Relaxed structures from a DFT study of Mn on Al's site at the 1/2⟨110⟩ edge dislocation in Al (Fm-3m)

They can include metastable forms and reference structures, such as a clean host or a free molecule. Learned potentials proposed many of the starting structures, and made any amorphous part.

The defect in the dipole's cell (Al743Mn, net moment 2.2 μB), relaxed in PBEsol with the first 506 atoms held:
744
Lattice="44.2214 0 0 0.0733 27.8419 2.4589 0 0 9.8355" pbc="T T T"
Al 5.705 1.381 0.748
Al 17.616 1.38 0.744
Al 8.663 1.494 0.717
Al 11.652 1.538 0.703
Al 14.649 1.497 0.713
Al 41.128 0.952 0.814
Al 44.054 1.094 0.795
Al 2.763 1.239 0.775
Al 20.571 1.227 0.774
Al 29.549 7.71 0.784
Al 32.38 7.662 0.786
Al 35.214 7.672 0.785
Al 38.047 7.735 0.78
Al 26.724 7.805 0.781
Al 40.875 7.838 0.775
Al 23.913 7.932 0.781
Al 43.688 7.966 0.775
Al 2.254 8.104 0.787
Al 21.132 8.079 0.795
Al 18.395 8.247 0.841
Al 4.997 8.258 0.827
Al 7.69 8.405 0.917
Al 15.707 8.394 0.939
Al 10.361 8.413 1.019
Al 13.035 8.398 1.031
Al 7.086 3.719 1.524
Al 16.238 3.718 1.517
Al 10.112 3.793 1.476
Al 13.195 3.79 1.47
Al 39.597 3.172 1.621
Al 42.499 3.298 1.605
Al 1.188 3.435 1.587
Al 22.164 3.411 1.589
Al 4.118 3.578 1.564
Al 19.221 3.568 1.561
Al 30.992 10.008 1.591
Al 33.796 9.988 1.591
Al 36.602 10.023 1.591
Al 28.193 10.083 1.593
Al 39.405 10.11 1.591
Al 25.406 10.202 1.598
Al 42.198 10.234 1.595
Al 0.751 10.38 1.605
Al 22.637 10.352 1.61
Al 3.505 10.539 1.625
Al 19.889 10.521 1.634
Al 41.995 17.297 1.618
Al 0.529 17.454 1.637
Al 3.306 17.599 1.646
Al 20.097 17.596 1.641
Al 6.101 17.719 1.649
Al 17.312 17.719 1.646
Al 8.904 17.8 1.65
Al 11.71 17.828 1.65
Al 14.514 17.8 1.649
Al 6.241 10.697 1.658
Al 17.155 10.689 1.668
Al 8.977 10.79 1.696
Al 11.7 10.8 1.716
Al 14.421 10.78 1.704
Al 11.655 6.036 2.095
Al 8.524 6.027 2.199
Al 14.783 6.018 2.173
Al 5.454 5.922 2.335
Al 17.883 5.912 2.322
Al 32.364 5.342 2.441
Al 29.497 5.393 2.436
Al 35.23 5.352 2.439
Al 38.097 5.42 2.431
Al 26.625 5.492 2.425
Al 40.967 5.527 2.42
Al 23.745 5.62 2.411
Al 43.842 5.652 2.407
Al 2.512 5.784 2.388
Al 20.845 5.761 2.386
Al 37.968 12.394 2.403
Al 40.745 12.508 2.413
Al 24.095 12.63 2.425
Al 43.51 12.657 2.426
Al 2.047 12.819 2.445
Al 21.346 12.799 2.448
Al 1.468 26.739 2.443
Al 4.394 26.88 2.424
Al 19.069 26.879 2.423
Al 7.321 27.003 2.404
Al 16.133 27.007 2.401
Al 4.802 12.976 2.467
Al 18.598 12.964 2.473
Al 7.563 13.094 2.491
Al 10.326 13.146 2.512
Al 13.083 13.143 2.515
Al 15.841 13.085 2.497
Al 43.249 19.729 2.456
Al 1.818 19.867 2.466
Al 4.633 19.992 2.464
Al 18.784 19.995 2.46
Al 7.463 20.091 2.46
Al 10.297 20.148 2.455
Al 13.13 20.15 2.454
Al 15.961 20.096 2.456
Al 42.76 26.595 2.463
Al 1.297 1.166 3.244
Al 4.233 1.311 3.221
Al 19.095 1.305 3.219
Al 7.181 1.444 3.191
Al 16.135 1.446 3.186
Al 10.153 1.526 3.166
Al 13.155 1.528 3.164
Al 30.964 7.679 3.245
Al 33.797 7.66 3.245
Al 36.631 7.697 3.241
Al 28.135 7.753 3.241
Al 39.463 7.782 3.236
Al 25.316 7.866 3.239
Al 42.284 7.9 3.233
Al 0.865 8.034 3.237
Al 22.517 8.003 3.244
Al 42.077 14.936 3.246
Al 42.591 1.023 3.263
Al 3.632 8.179 3.261
Al 19.757 8.16 3.271
Al 6.349 8.34 3.325
Al 17.047 8.333 3.343
Al 0.611 15.098 3.266
Al 20.027 15.244 3.281
Al 3.373 15.255 3.282
Al 6.145 15.385 3.292
Al 17.263 15.379 3.293
Al 8.927 15.467 3.3
Al 11.709 15.494 3.305
Al 14.488 15.464 3.302
Al 0.233 22.114 3.297
Al 3.112 22.243 3.283
Al 5.983 22.359 3.272
Al 8.851 22.444 3.263
Al 14.583 22.448 3.261
Al 17.453 22.364 3.269
Al 11.717 22.477 3.258
Al 9.027 8.428 3.433
Al 11.697 8.394 3.499
Al 14.37 8.41 3.452
Al 11.652 3.796 3.923
Al 2.65 3.506 4.036
Al 20.697 3.488 4.035
Al 17.735 3.647 4
Al 5.596 3.651 4.005
Al 8.59 3.769 3.958
Al 14.726 3.768 3.95
Al 32.394 9.991 4.05
Al 35.199 9.999 4.049
Al 38.005 10.061 4.05
Al 38.147 3.118 4.088
Al 41.047 3.233 4.072
Al 23.627 3.337 4.059
Al 43.952 3.366 4.055
Al 29.592 10.04 4.051
Al 26.798 10.138 4.054
Al 40.803 10.168 4.051
Al 24.019 10.274 4.062
Al 43.587 10.305 4.057
Al 21.261 10.434 4.079
Al 2.13 10.458 4.072
Al 4.874 10.62 4.099
Al 18.521 10.609 4.109
Al 15.787 10.747 4.146
Al 7.609 10.757 4.136
Al 43.371 17.377 4.088
Al 1.915 17.529 4.102
Al 4.702 17.663 4.107
Al 18.706 17.662 4.103
Al 7.502 17.765 4.108
Al 10.307 17.821 4.109
Al 13.113 17.821 4.108
Al 15.914 17.766 4.107
Al 42.873 24.327 4.119
Al 1.567 24.467 4.101
Al 4.472 24.598 4.084
Al 18.979 24.6 4.082
Al 7.372 24.71 4.068
Al 16.072 24.715 4.065
Al 10.271 24.779 4.057
Al 13.17 24.782 4.056
Al 10.341 10.801 4.169
Al 13.059 10.794 4.173
Al 10.096 6.039 4.586
Al 13.213 6.032 4.57
Al 6.968 5.985 4.738
Al 16.353 5.978 4.715
Al 19.376 5.836 4.822
Al 3.973 5.853 4.828
Al 11.724 27.094 4.846
Al 33.797 5.339 4.899
Al 28.062 5.438 4.89
Al 30.931 5.361 4.898
Al 36.663 5.38 4.894
Al 39.532 5.47 4.885
Al 25.187 5.554 4.878
Al 42.403 5.588 4.873
Al 1.063 5.718 4.858
Al 22.299 5.689 4.859
Al 39.358 12.445 4.867
Al 42.129 12.58 4.878
Al 0.669 12.738 4.894
Al 22.72 12.714 4.894
Al 3.424 12.899 4.914
Al 19.973 12.884 4.919
Al 6.181 13.042 4.938
Al 17.221 13.032 4.944
Al 0.419 19.799 4.922
Al 3.223 19.931 4.925
Al 6.047 20.046 4.921
Al 17.374 20.05 4.917
Al 8.88 20.126 4.916
Al 14.546 20.129 4.914
Al 11.713 20.156 4.913
Al 41.292 26.522 4.933
Al 44.226 26.667 4.911
Al 2.931 26.811 4.892
Al 20.538 26.804 4.893
Al 5.857 26.946 4.872
Al 17.601 26.947 4.871
Al 8.787 27.05 4.854
Al 14.664 27.054 4.852
Al 8.945 13.128 4.961
Al 14.462 13.121 4.967
Al 11.705 13.151 4.976
Al 8.663 1.494 5.635
Al 11.652 1.538 5.621
Al 14.649 1.497 5.631
Al 41.128 0.952 5.732
Al 44.054 1.094 5.713
Al 2.763 1.239 5.692
Al 20.571 1.227 5.692
Al 5.705 1.381 5.666
Al 17.616 1.38 5.662
Al 29.549 7.71 5.702
Al 32.38 7.662 5.704
Al 35.214 7.672 5.702
Al 38.047 7.735 5.698
Al 26.724 7.805 5.698
Al 40.875 7.838 5.693
Al 23.913 7.932 5.698
Al 43.688 7.966 5.693
Al 2.254 8.104 5.704
Al 21.132 8.079 5.712
Al 4.997 8.258 5.745
Al 40.7 14.858 5.694
Al 43.454 15.017 5.716
Al 1.99 15.178 5.734
Al 21.405 15.164 5.73
Al 4.758 15.325 5.746
Al 18.647 15.317 5.747
Al 1.674 22.179 5.749
Al 4.548 22.304 5.736
Al 18.89 22.308 5.734
Al 7.418 22.407 5.726
Al 16.018 22.412 5.723
Al 10.284 22.468 5.719
Al 13.15 22.47 5.718
Al 18.395 8.247 5.759
Al 7.69 8.405 5.835
Al 7.536 15.433 5.756
Al 15.876 15.428 5.757
Al 10.318 15.488 5.762
Al 13.099 15.486 5.763
Al 43.008 22.048 5.767
Al 10.361 8.413 5.937
Al 13.035 8.397 5.948
Al 15.707 8.394 5.856
Al 7.086 3.719 6.442
Al 16.238 3.718 6.435
Al 10.112 3.792 6.393
Al 13.195 3.789 6.388
Al 39.597 3.172 6.539
Al 42.499 3.298 6.522
Al 1.188 3.435 6.505
Al 22.164 3.411 6.507
Al 4.118 3.578 6.481
Al 19.221 3.568 6.479
Al 30.992 10.008 6.509
Al 33.796 9.988 6.508
Al 36.602 10.023 6.508
Al 28.193 10.083 6.511
Al 39.405 10.11 6.509
Al 25.406 10.202 6.516
Al 42.198 10.234 6.512
Al 0.751 10.38 6.522
Al 22.637 10.352 6.528
Al 3.505 10.539 6.543
Al 41.995 17.297 6.536
Al 5.922 24.658 6.534
Al 17.525 24.662 6.532
Al 8.822 24.752 6.52
Al 11.72 24.79 6.514
Al 14.621 24.756 6.518
Al 19.889 10.521 6.552
Al 6.241 10.697 6.576
Al 17.155 10.689 6.586
Al 8.977 10.79 6.614
Al 11.7 10.8 6.634
Al 14.421 10.78 6.622
Al 0.529 17.454 6.555
Al 3.306 17.599 6.564
Al 20.097 17.596 6.559
Al 6.101 17.719 6.567
Al 17.312 17.719 6.564
Al 8.904 17.8 6.567
Al 11.71 17.828 6.567
Al 14.514 17.8 6.566
Al 0.112 24.398 6.568
Al 3.02 24.534 6.551
Al 11.655 6.036 7.013
Al 8.525 6.027 7.116
Al 14.782 6.018 7.09
Al 17.883 5.912 7.24
Al 38.097 5.42 7.349
Al 26.625 5.492 7.343
Al 40.967 5.527 7.338
Al 23.745 5.62 7.328
Al 43.842 5.652 7.325
Al 2.512 5.784 7.306
Al 20.845 5.761 7.304
Al 5.454 5.922 7.253
Al 37.968 12.394 7.321
Al 40.745 12.508 7.331
Al 24.095 12.63 7.343
Al 43.51 12.657 7.344
Al 4.394 26.88 7.342
Al 19.069 26.879 7.341
Al 7.321 27.003 7.321
Al 16.133 27.007 7.319
Al 10.255 27.081 7.307
Al 13.195 27.084 7.307
Al 32.364 5.342 7.358
Al 29.497 5.393 7.354
Al 35.23 5.352 7.356
Al 2.047 12.819 7.362
Al 21.346 12.799 7.365
Al 4.802 12.976 7.385
Al 18.598 12.964 7.391
Al 7.563 13.094 7.408
Al 10.326 13.146 7.43
Al 13.083 13.143 7.433
Al 15.841 13.085 7.415
Al 43.249 19.729 7.374
Al 1.818 19.867 7.383
Al 4.633 19.992 7.382
Al 18.784 19.995 7.377
Al 7.463 20.091 7.377
Al 10.297 20.148 7.373
Al 13.13 20.15 7.372
Al 15.961 20.096 7.374
Al 42.76 26.595 7.38
Al 1.468 26.739 7.361
Al 4.233 1.311 8.139
Al 19.095 1.305 8.136
Al 7.181 1.444 8.108
Al 16.135 1.446 8.104
Al 10.153 1.526 8.083
Al 13.154 1.528 8.081
Al 42.591 1.023 8.18
Al 1.297 1.166 8.161
Al 30.964 7.68 8.162
Al 33.797 7.66 8.162
Al 36.631 7.697 8.159
Al 28.135 7.753 8.158
Al 39.463 7.782 8.153
Al 25.316 7.866 8.156
Al 42.284 7.9 8.15
Al 0.865 8.034 8.155
Al 22.518 8.003 8.161
Al 3.632 8.179 8.178
Al 19.757 8.159 8.188
Al 6.349 8.34 8.242
Al 42.077 14.936 8.164
Al 0.611 15.098 8.184
Al 20.027 15.244 8.198
Al 3.373 15.255 8.199
Al 6.145 15.385 8.21
Al 17.263 15.379 8.211
Al 8.927 15.467 8.218
Al 11.709 15.494 8.223
Al 14.488 15.464 8.22
Al 0.233 22.114 8.215
Al 3.112 22.243 8.201
Al 5.983 22.359 8.19
Al 8.851 22.444 8.18
Al 14.583 22.448 8.178
Al 17.453 22.364 8.187
Al 11.717 22.477 8.176
Al 17.047 8.334 8.26
Al 9.026 8.428 8.35
Al 11.697 8.394 8.416
Al 14.37 8.41 8.369
Al 11.652 3.796 8.841
Al 17.735 3.647 8.917
Al 5.597 3.651 8.922
Al 8.59 3.769 8.875
Al 14.726 3.768 8.867
Al 38.147 3.118 9.005
Al 41.047 3.233 8.989
Al 23.627 3.337 8.976
Al 43.952 3.366 8.972
Al 2.649 3.506 8.953
Al 20.697 3.488 8.953
Al 29.592 10.04 8.968
Al 32.394 9.991 8.967
Al 35.199 9.999 8.967
Al 26.798 10.138 8.971
Al 38.005 10.061 8.967
Al 40.803 10.168 8.969
Al 24.019 10.274 8.979
Al 43.587 10.305 8.975
Al 21.261 10.434 8.996
Al 2.13 10.458 8.99
Al 4.874 10.62 9.017
Al 18.522 10.609 9.026
Al 43.371 17.377 9.005
Al 1.915 17.529 9.019
Al 4.702 17.663 9.024
Al 18.706 17.662 9.021
Al 7.502 17.765 9.025
Al 10.307 17.821 9.026
Al 13.113 17.821 9.025
Al 15.914 17.766 9.024
Al 42.874 24.327 9.037
Al 1.567 24.467 9.018
Al 4.472 24.598 9.001
Al 18.979 24.6 8.999
Al 7.372 24.71 8.985
Al 16.072 24.715 8.983
Al 10.271 24.779 8.975
Al 13.17 24.782 8.974
Al 15.787 10.747 9.063
Al 7.609 10.757 9.053
Al 10.341 10.801 9.086
Al 13.059 10.794 9.09
Al 10.095 6.039 9.503
Al 13.213 6.032 9.488
Al 16.352 5.978 9.631
Al 19.376 5.836 9.739
Al 3.973 5.853 9.745
Al 6.968 5.985 9.654
Al 33.797 5.339 9.816
Al 28.062 5.438 9.807
Al 30.931 5.361 9.815
Al 36.663 5.38 9.811
Al 39.532 5.47 9.802
Al 25.187 5.554 9.795
Al 42.403 5.588 9.79
Al 1.063 5.718 9.775
Al 22.299 5.689 9.777
Al 39.358 12.445 9.784
Al 42.129 12.58 9.795
Al 0.669 12.738 9.811
Al 22.72 12.714 9.812
Al 3.424 12.899 9.832
Al 19.973 12.884 9.837
Al 0.419 19.799 9.839
Al 3.223 19.932 9.842
Al 6.047 20.046 9.838
Al 17.374 20.05 9.834
Al 8.88 20.126 9.833
Al 14.546 20.129 9.831
Al 11.713 20.156 9.83
Al 44.226 26.667 9.828
Al 2.931 26.811 9.81
Al 20.538 26.804 9.81
Al 5.857 26.946 9.79
Al 17.601 26.948 9.788
Al 8.787 27.05 9.771
Al 11.724 27.094 9.764
Al 14.664 27.054 9.77
Al 6.181 13.042 9.855
Al 17.221 13.032 9.861
Al 8.945 13.128 9.878
Al 14.462 13.122 9.884
Al 11.705 13.151 9.893
Al 41.292 26.522 9.85
Al 40.7 14.858 10.611
Al 43.454 15.017 10.633
Al 21.405 15.164 10.648
Al 7.418 22.407 10.643
Al 16.018 22.412 10.64
Al 10.284 22.468 10.636
Al 13.15 22.47 10.635
Al 1.99 15.178 10.651
Al 4.758 15.325 10.664
Al 18.647 15.317 10.664
Al 7.536 15.433 10.673
Al 15.876 15.428 10.674
Al 10.318 15.488 10.68
Al 13.099 15.486 10.681
Al 43.008 22.048 10.684
Al 1.674 22.179 10.666
Al 4.548 22.304 10.654
Al 18.89 22.308 10.651
Al 17.525 24.662 11.449
Al 8.822 24.751 11.437
Al 11.72 24.79 11.431
Al 14.621 24.756 11.435
Al 0.112 24.398 11.485
Al 3.02 24.534 11.468
Al 5.922 24.658 11.452
Al 10.255 27.081 12.225
Al 13.195 27.084 12.224
Al 38.199 0.82 0.838
Al 26.464 0.902 0.83
Al 23.525 1.059 0.8
Al 32.337 0.734 0.869
Al 35.27 0.736 0.857
Al 29.393 0.794 0.861
Al 33.78 17.038 1.519
Al 36.509 17.043 1.539
Al 31.066 17.106 1.53
Al 33.803 3.03 1.648
Al 27.993 3.137 1.635
Al 30.899 3.054 1.647
Al 36.7 3.072 1.639
Al 25.086 3.26 1.614
Al 28.351 17.134 1.552
Al 39.253 17.134 1.583
Al 25.607 17.258 1.583
Al 22.862 17.441 1.619
Al 32.415 19.488 2.145
Al 35.104 19.433 2.19
Al 29.766 19.564 2.191
Al 37.791 19.422 2.323
Al 27.073 19.524 2.336
Al 32.405 12.331 2.39
Al 35.185 12.337 2.393
Al 29.63 12.379 2.395
Al 26.857 12.482 2.406
Al 40.495 19.576 2.418
Al 24.361 19.715 2.424
Al 22.016 26.722 2.446
Al 21.589 19.868 2.453
Al 33.876 26.272 2.549
Al 36.861 26.321 2.53
Al 27.936 26.394 2.517
Al 39.819 26.449 2.489
Al 24.976 26.546 2.48
Al 30.894 26.317 2.567
Al 22.051 1.141 3.247
Al 31.038 14.705 3.174
Al 33.793 14.676 3.175
Al 36.551 14.704 3.195
Al 28.283 14.772 3.198
Al 39.318 14.79 3.222
Al 25.53 14.909 3.225
Al 33.81 0.736 3.326
Al 27.924 0.85 3.308
Al 30.863 0.763 3.331
Al 36.736 0.772 3.307
Al 39.664 0.883 3.284
Al 24.995 0.979 3.276
Al 22.78 15.078 3.256
Al 41.545 21.979 3.322
Al 23.245 22.107 3.308
Al 20.339 22.247 3.282
Al 38.559 21.839 3.407
Al 26.234 21.946 3.357
Al 32.225 21.814 3.534
Al 29.377 21.884 3.481
Al 35.393 21.788 3.553
Al 32.43 17.036 3.977
Al 35.141 17.04 3.978
Al 29.708 17.079 3.989
Al 37.879 17.077 4.02
Al 26.98 17.188 4.024
Al 32.351 3.034 4.109
Al 35.254 3.045 4.105
Al 29.446 3.089 4.102
Al 26.539 3.196 4.085
Al 40.621 17.215 4.062
Al 24.239 17.356 4.06
Al 21.483 17.524 4.09
Al 24.868 24.286 4.129
Al 21.905 24.458 4.105
Al 33.83 24.015 4.24
Al 36.928 24.045 4.19
Al 27.873 24.131 4.181
Al 39.928 24.179 4.15
Al 30.854 24.107 4.327
Al 33.764 19.461 4.612
Al 31.099 19.417 4.664
Al 36.445 19.405 4.711
Al 28.439 19.502 4.723
Al 39.135 19.493 4.836
Al 25.735 19.627 4.847
Al 33.792 12.329 4.851
Al 28.244 12.427 4.86
Al 31.017 12.355 4.851
Al 36.576 12.36 4.857
Al 25.475 12.55 4.873
Al 41.864 19.655 4.9
Al 22.983 19.795 4.899
Al 20.191 19.936 4.917
Al 23.492 26.635 4.922
Al 32.4 26.316 5.038
Al 35.374 26.285 4.995
Al 29.399 26.369 5.021
Al 38.345 26.378 4.968
Al 26.451 26.468 4.958
Al 29.662 14.737 5.644
Al 32.414 14.688 5.633
Al 35.17 14.685 5.641
Al 23.524 1.06 5.72
Al 37.936 14.737 5.666
Al 26.905 14.831 5.669
Al 24.154 14.991 5.698
Al 32.334 0.737 5.791
Al 35.276 0.746 5.781
Al 29.394 0.796 5.782
Al 38.201 0.823 5.755
Al 26.461 0.907 5.753
Al 40.07 21.908 5.811
Al 24.715 22.028 5.789
Al 21.785 22.179 5.751
Al 37.008 21.794 5.938
Al 27.737 21.879 5.889
Al 30.827 21.808 6.036
Al 33.867 21.791 6.049
Al 33.784 17.04 6.438
Al 31.07 17.055 6.444
Al 25.086 3.26 6.533
Al 36.51 17.041 6.457
Al 28.341 17.116 6.467
Al 39.252 17.134 6.5
Al 25.605 17.261 6.5
Al 22.861 17.441 6.535
Al 33.801 3.03 6.568
Al 27.993 3.138 6.553
Al 30.899 3.054 6.567
Al 36.7 3.074 6.557
Al 38.438 24.107 6.631
Al 26.344 24.202 6.617
Al 41.406 24.253 6.591
Al 23.379 24.376 6.578
Al 20.441 24.531 6.551
Al 35.421 24.023 6.677
Al 29.339 24.068 6.739
Al 32.367 24.041 6.773
Al 35.123 19.414 7.113
Al 32.435 19.468 7.102
Al 29.748 19.441 7.154
Al 37.799 19.421 7.238
Al 32.404 12.334 7.309
Al 35.182 12.338 7.311
Al 29.63 12.382 7.313
Al 26.858 12.483 7.324
Al 27.067 19.526 7.257
Al 40.497 19.576 7.335
Al 24.353 19.709 7.338
Al 21.586 19.867 7.37
Al 36.866 26.331 7.443
Al 27.923 26.406 7.448
Al 39.82 26.447 7.409
Al 24.971 26.553 7.398
Al 22.016 26.72 7.367
Al 30.892 26.321 7.485
Al 33.898 26.298 7.476
Al 31.039 14.703 8.098
Al 33.788 14.684 8.093
Al 36.553 14.698 8.11
Al 28.285 14.776 8.115
Al 39.319 14.789 8.14
Al 25.525 14.9 8.142
Al 30.862 0.745 8.245
Al 33.803 0.726 8.246
Al 27.93 0.842 8.226
Al 36.741 0.776 8.23
Al 39.665 0.884 8.202
Al 24.993 0.98 8.196
Al 22.05 1.142 8.164
Al 22.778 15.077 8.172
Al 41.547 21.979 8.242
Al 23.246 22.104 8.221
Al 20.338 22.247 8.201
Al 38.562 21.84 8.318
Al 26.247 21.935 8.311
Al 29.38 21.807 8.528
Al 35.394 21.773 8.495
Al 32.339 21.812 8.592
Al 35.144 17.024 8.901
Al 29.713 17.091 8.918
Al 32.418 17.059 8.903
Al 37.882 17.072 8.938
Al 26.966 17.161 8.941
Al 32.348 3.031 9.027
Al 35.25 3.043 9.022
Al 29.448 3.087 9.021
Al 26.542 3.193 9.002
Al 40.622 17.213 8.978
Al 24.23 17.348 8.979
Al 21.48 17.521 9.008
Al 21.908 24.455 9.022
Al 36.931 24.044 9.117
Al 27.828 24.124 9.114
Al 39.928 24.178 9.065
Al 24.863 24.284 9.054
Al 30.855 24.027 9.218
Al 33.923 24.052 9.171
Al 33.793 19.414 9.543
Al 36.463 19.396 9.633
Al 31.078 19.55 9.579
Al 28.388 19.43 9.653
Al 33.792 12.332 9.768
Al 28.246 12.428 9.777
Al 31.017 12.351 9.77
Al 36.575 12.36 9.775
Al 25.476 12.551 9.791
Al 39.142 19.492 9.755
Al 25.709 19.614 9.764
Al 41.867 19.656 9.818
Al 22.972 19.789 9.819
Al 20.189 19.936 9.835
Al 23.498 26.634 9.839
Al 29.408 26.338 9.922
Al 32.388 26.286 9.937
Al 35.391 26.303 9.928
Al 38.341 26.378 9.885
Al 26.448 26.47 9.881
Al 29.663 14.745 10.565
Al 32.411 14.697 10.552
Al 35.168 14.685 10.559
Al 37.934 14.738 10.586
Al 26.907 14.835 10.59
Al 24.152 14.987 10.617
Al 40.07 21.908 10.729
Al 24.714 22.023 10.704
Al 21.788 22.179 10.669
Al 27.881 21.855 10.849
Mn 30.843 21.847 10.922
Al 37.014 21.794 10.86
Al 33.776 21.784 10.969
Al 38.44 24.109 11.55
Al 26.378 24.181 11.53
Al 41.403 24.253 11.508
Al 23.38 24.376 11.496
Al 20.444 24.531 11.469
Al 29.417 24.046 11.59
Al 32.289 24.002 11.622
Al 35.387 24.003 11.606
